Relaxed structures from a DFT study of interstitial F in amorphous In-Ga oxide (In:Ga = 1:2)

They can include metastable forms and reference structures, such as a clean host or a free molecule. Learned potentials proposed many of the starting structures, and made any amorphous part.

A periodic cell (FGa48In24O108, charge -1), relaxed in r2SCAN:
181
Lattice="13.1812 0 0 0 13.1812 0 0 0 13.1812" pbc="T T T"
O 5.902 10.77 0.043
In 1.285 8.723 0.206
O 8.046 8.653 0.207
In 3.736 10.867 0.194
Ga 8.199 0.594 0.254
O 1.66 1.947 0.527
O 7.907 5.317 0.638
O 3.046 4.624 0.662
O 5.224 7.278 0.911
O 8.535 12.101 0.93
In 11.887 6.568 1.006
Ga 9.685 8.772 0.974
Ga 4.835 0.584 1.063
O 8.693 2.171 1.081
In 6.983 3.463 1.102
O 3.253 12.737 1.087
O 1.693 10.554 1.385
Ga 10.506 11.831 1.42
In 7.245 7.106 1.53
Ga 6.9 11.367 1.503
Ga 0.785 12.141 1.623
O 4.638 2.309 1.739
In 10.721 2.166 1.888
O 9.401 7.301 2.045
O 12.323 11.343 1.994
O 2.19 8.061 2.106
O 10.092 10.116 2.188
Ga 1.272 2.046 2.31
O 12.741 2.82 2.329
Ga 2.411 4.869 2.336
O 12.517 8.088 2.287
O 4.202 10.072 2.271
O 5.724 12.599 2.329
O 10.451 0.143 2.504
O 11.071 5.163 2.486
O 0.662 5.591 2.453
O 7.274 10.034 2.631
In 4.311 7.781 2.771
O 1.073 0.3 2.901
Ga 12.123 9.801 3.005
O 6.604 3.572 3.129
Ga 2.388 9.934 3.123
O 2.353 3.223 3.239
Ga 12.598 4.426 3.228
Ga 0.859 7.506 3.271
O 3.526 5.854 3.377
O 6.276 7.382 3.379
Ga 4.667 11.47 3.41
Ga 9.944 6.254 3.501
In 4.676 2.783 3.734
Ga 8.75 10.173 3.658
O 10.221 2.366 3.921
O 0.676 9.572 3.897
O 2.899 11.642 4.021
Ga 9.602 0.376 4.176
O 7.907 1.132 4.198
O 8.326 5.706 4.155
O 3.411 8.879 4.394
In 8.155 3.385 4.463
O 8.805 8.58 4.608
O 11.255 9.98 4.61
O 8.868 11.742 4.597
Ga 1.722 12.948 4.588
Ga 7.482 7.268 4.719
O 10.992 6.977 4.796
O 5.849 11.507 4.809
Ga 6.676 0.045 4.949
O 5.046 1.002 4.897
O 1.161 6.806 4.914
O 12.354 4.385 5.029
In 2.88 5.488 5.344
O 4.424 4.008 5.37
O 0.305 12.212 5.467
O 2.38 1.146 5.615
O 12.646 1.748 5.625
Ga 11.192 2.969 5.552
Ga 10.495 8.588 5.666
O 9.628 3.984 5.803
O 10.337 0.275 5.926
In 13.067 10.172 5.892
In 12.607 6.282 5.982
Ga 3.151 8.731 6.176
Ga 12.153 0.001 6.323
O 7.222 3.2 6.426
Ga 3.977 0.873 6.512
O 3.751 6.98 6.528
O 6.891 7.611 6.466
O 1.57 4.466 6.556
O 12.178 8.401 6.579
O 7.218 12.791 6.74
In 1.026 2.469 6.806
Ga 5.488 3.673 6.826
O 1.697 9.627 6.83
In 5.634 11.132 6.828
In 9.329 11.715 6.76
O 9.456 9.583 6.946
O 4.536 9.423 7.239
O 11.624 11.361 7.152
Ga 8.902 3.415 7.411
Ga 5.407 6.863 7.364
O 4.964 2.054 7.51
O 4.292 12.534 7.505
O 10.866 2.85 7.572
Ga 7.997 8.733 7.632
O 5.442 5.114 7.926
O 0.175 6.424 7.912
O 10.547 7.005 7.93
O 12.261 0.627 8.081
O 7.179 10.377 8.094
In 6.75 1.139 8.242
O 8.747 1.724 8.268
O 2.019 1.482 8.356
Ga 1.295 5.018 8.397
Ga 12.151 7.828 8.454
Ga 10.46 1.047 8.577
O 0.235 3.508 8.683
O 8.563 4.661 8.748
Ga 1.49 9.93 8.688
O 2.9 4.181 8.921
O 12.863 9.604 8.91
O 9.908 12.392 8.946
O 8.125 7.614 9.016
Ga 11.616 11.066 9.01
O 1.816 11.723 8.972
Ga 11.667 3.517 9.075
O 5.344 7.493 9.108
Ga 4.332 9.039 9.118
Ga 9.596 6.213 9.258
In 0.655 0.229 9.375
O 2.614 8.8 9.494
Ga 6.73 11.196 9.723
In 3.713 12.337 9.656
O 6.54 2.635 9.809
O 6.475 12.985 9.84
Ga 2.747 2.455 9.864
O 11.007 4.971 9.886
O 4.982 10.61 9.851
O 4.083 1.166 9.995
In 4.463 5.073 9.962
O 11.081 2.03 10.15
Ga 7.601 4.033 10.214
F 1.182 5.928 10.181
Ga 6.98 7.087 10.343
O 11.905 7.577 10.344
O 10.641 10.175 10.396
O 12.411 12.21 10.371
O 6.388 5.366 10.642
O 1.4 1.352 11.045
O 8.772 6.423 11.022
O 7.865 10.684 11.065
In 9.611 11.898 11.078
In 12.329 5.785 11.245
In 5.714 1.443 11.301
O 3.31 3.64 11.348
O 3.692 6.392 11.439
Ga 11.64 9.002 11.425
O 6.062 8.251 11.506
Ga 10.012 2.208 11.65
O 8.813 3.621 11.616
O 9.012 0.64 11.748
O 3.054 12.027 11.682
O 0.292 4.199 11.931
In 2.042 5.312 12.12
O 13.162 9.865 12.128
Ga 12.675 11.645 12.109
Ga 6.983 9.633 12.297
In 0.064 2.258 12.427
Ga 9.14 5.324 12.44
Ga 4.513 7.65 12.447
Ga 2.403 0.359 12.598
O 4.006 1.355 12.627
O 5.808 3.338 12.628
O 3.246 8.967 12.674
O 10.922 5.395 12.804
O 10.922 11.77 12.781
O 0.48 6.818 12.865
O 11.272 2.097 13.016
O 11.02 8.317 13.033
O 6.411 0.559 13.117
Ga 4.003 3.169 13.122
O 0.535 12.821 13.081

A periodic cell (FGa48In24O108, charge -1), relaxed in HSE06:
181
Lattice="13.1812 0 0 0 13.1812 0 0 0 13.1812" pbc="T T T"
O 5.905 10.76 0.038
Ga 8.189 0.589 0.241
In 1.308 8.735 0.196
O 8.041 8.658 0.215
In 3.746 10.88 0.193
O 1.624 1.925 0.54
O 7.915 5.332 0.625
O 3.034 4.618 0.663
O 5.217 7.286 0.912
O 8.524 12.105 0.927
In 11.919 6.581 0.994
Ga 9.678 8.764 0.987
Ga 4.832 0.595 1.067
O 8.705 2.161 1.062
In 7.027 3.476 1.091
O 3.264 12.738 1.077
O 1.696 10.556 1.392
Ga 10.501 11.819 1.417
In 7.233 7.11 1.519
Ga 6.894 11.37 1.496
Ga 0.777 12.133 1.628
O 4.624 2.306 1.757
In 10.728 2.133 1.883
O 12.316 11.334 1.998
O 9.358 7.318 2.067
O 2.19 8.068 2.099
O 10.078 10.117 2.187
Ga 1.254 2.039 2.322
O 12.725 2.821 2.337
Ga 2.407 4.856 2.34
O 12.508 8.078 2.311
O 4.203 10.075 2.272
O 5.718 12.596 2.319
O 0.666 5.587 2.446
O 10.445 0.132 2.498
O 11.088 5.216 2.479
O 7.263 10.057 2.642
In 4.308 7.778 2.773
O 1.074 0.289 2.911
Ga 12.135 9.797 3.012
O 6.639 3.55 3.107
Ga 2.392 9.935 3.119
O 2.336 3.218 3.234
Ga 12.59 4.437 3.218
Ga 0.868 7.502 3.262
O 3.51 5.859 3.377
O 6.274 7.373 3.366
Ga 4.673 11.469 3.407
Ga 9.942 6.274 3.502
In 4.717 2.78 3.731
Ga 8.74 10.174 3.657
O 10.235 2.36 3.908
O 0.681 9.575 3.898
O 2.905 11.642 4.018
Ga 9.61 0.373 4.175
O 7.922 1.129 4.223
O 8.335 5.708 4.166
O 3.406 8.874 4.384
In 8.168 3.388 4.46
O 8.794 8.588 4.612
O 11.263 9.971 4.611
O 8.88 11.737 4.599
Ga 1.727 12.938 4.599
Ga 7.48 7.267 4.709
O 10.965 6.976 4.825
O 5.84 11.521 4.818
O 5.071 1.012 4.9
O 1.155 6.793 4.902
Ga 6.692 0.042 4.969
O 12.351 4.397 5.019
In 2.887 5.485 5.341
O 4.431 3.999 5.353
Ga 11.207 2.968 5.545
O 0.309 12.21 5.482
O 2.394 1.12 5.642
O 12.662 1.757 5.654
Ga 10.486 8.596 5.673
O 9.639 3.959 5.795
O 10.36 0.26 5.91
In 13.061 10.17 5.892
In 12.605 6.3 5.964
Ga 3.145 8.737 6.165
Ga 12.165 0.005 6.335
O 7.229 3.254 6.399
Ga 4.009 0.867 6.506
O 3.749 6.987 6.507
O 6.878 7.607 6.455
O 1.603 4.452 6.557
O 12.172 8.405 6.58
In 9.359 11.712 6.743
In 1.049 2.47 6.813
Ga 5.495 3.673 6.815
O 1.691 9.634 6.82
In 5.634 11.13 6.827
O 7.229 12.769 6.75
O 9.429 9.589 6.939
O 4.524 9.434 7.226
O 11.616 11.356 7.158
Ga 8.898 3.403 7.396
Ga 5.397 6.861 7.353
O 5.008 2.044 7.501
O 4.314 12.538 7.513
O 10.857 2.837 7.571
Ga 7.98 8.727 7.628
O 5.404 5.113 7.912
O 0.158 6.413 7.891
O 10.536 7.039 7.963
O 12.255 0.608 8.097
O 7.139 10.348 8.104
O 8.741 1.7 8.217
In 6.759 1.108 8.267
O 2 1.499 8.383
Ga 1.281 5.014 8.386
Ga 12.155 7.828 8.458
Ga 10.454 1.044 8.579
O 0.214 3.518 8.66
Ga 1.488 9.946 8.678
O 8.572 4.635 8.751
O 2.88 4.188 8.944
O 12.865 9.611 8.899
O 8.094 7.587 8.995
Ga 11.62 11.07 9.018
O 1.828 11.735 8.98
O 9.912 12.391 8.96
Ga 11.652 3.517 9.064
O 5.318 7.489 9.097
Ga 4.321 9.044 9.098
Ga 9.583 6.202 9.25
In 0.658 0.231 9.383
O 2.608 8.812 9.473
Ga 6.714 11.179 9.725
In 3.718 12.342 9.663
O 6.595 2.585 9.843
O 4.966 10.604 9.85
O 6.452 12.963 9.845
Ga 2.742 2.462 9.884
O 11.016 4.98 9.876
O 4.075 1.171 10.004
In 4.435 5.103 9.952
O 11.054 2.04 10.142
Ga 7.603 4.024 10.219
F 1.177 5.926 10.175
Ga 6.964 7.071 10.331
O 11.943 7.586 10.356
O 10.657 10.18 10.413
O 12.433 12.2 10.372
O 6.369 5.348 10.607
O 8.754 6.408 11.006
O 1.384 1.362 11.055
O 7.861 10.681 11.061
In 9.608 11.888 11.078
In 12.33 5.787 11.236
In 5.694 1.445 11.311
O 3.319 3.655 11.355
O 3.686 6.4 11.45
Ga 11.646 8.998 11.44
O 6.07 8.237 11.505
O 8.826 3.629 11.619
Ga 10.011 2.203 11.657
O 3.074 12.047 11.688
O 9.026 0.629 11.753
O 0.295 4.221 11.944
In 2.045 5.318 12.124
Ga 12.672 11.641 12.112
O 13.157 9.863 12.15
Ga 6.986 9.626 12.293
In 0.071 2.286 12.431
Ga 9.152 5.333 12.431
Ga 4.513 7.66 12.447
Ga 2.399 0.362 12.61
O 3.993 1.378 12.64
O 5.82 3.336 12.656
O 3.257 8.985 12.674
O 10.93 5.434 12.795
O 10.919 11.772 12.78
O 0.499 6.835 12.872
O 11.285 2.109 13.012
O 11.014 8.32 13.046
O 6.401 0.564 13.11
Ga 4.018 3.186 13.131
O 0.544 12.794 13.085
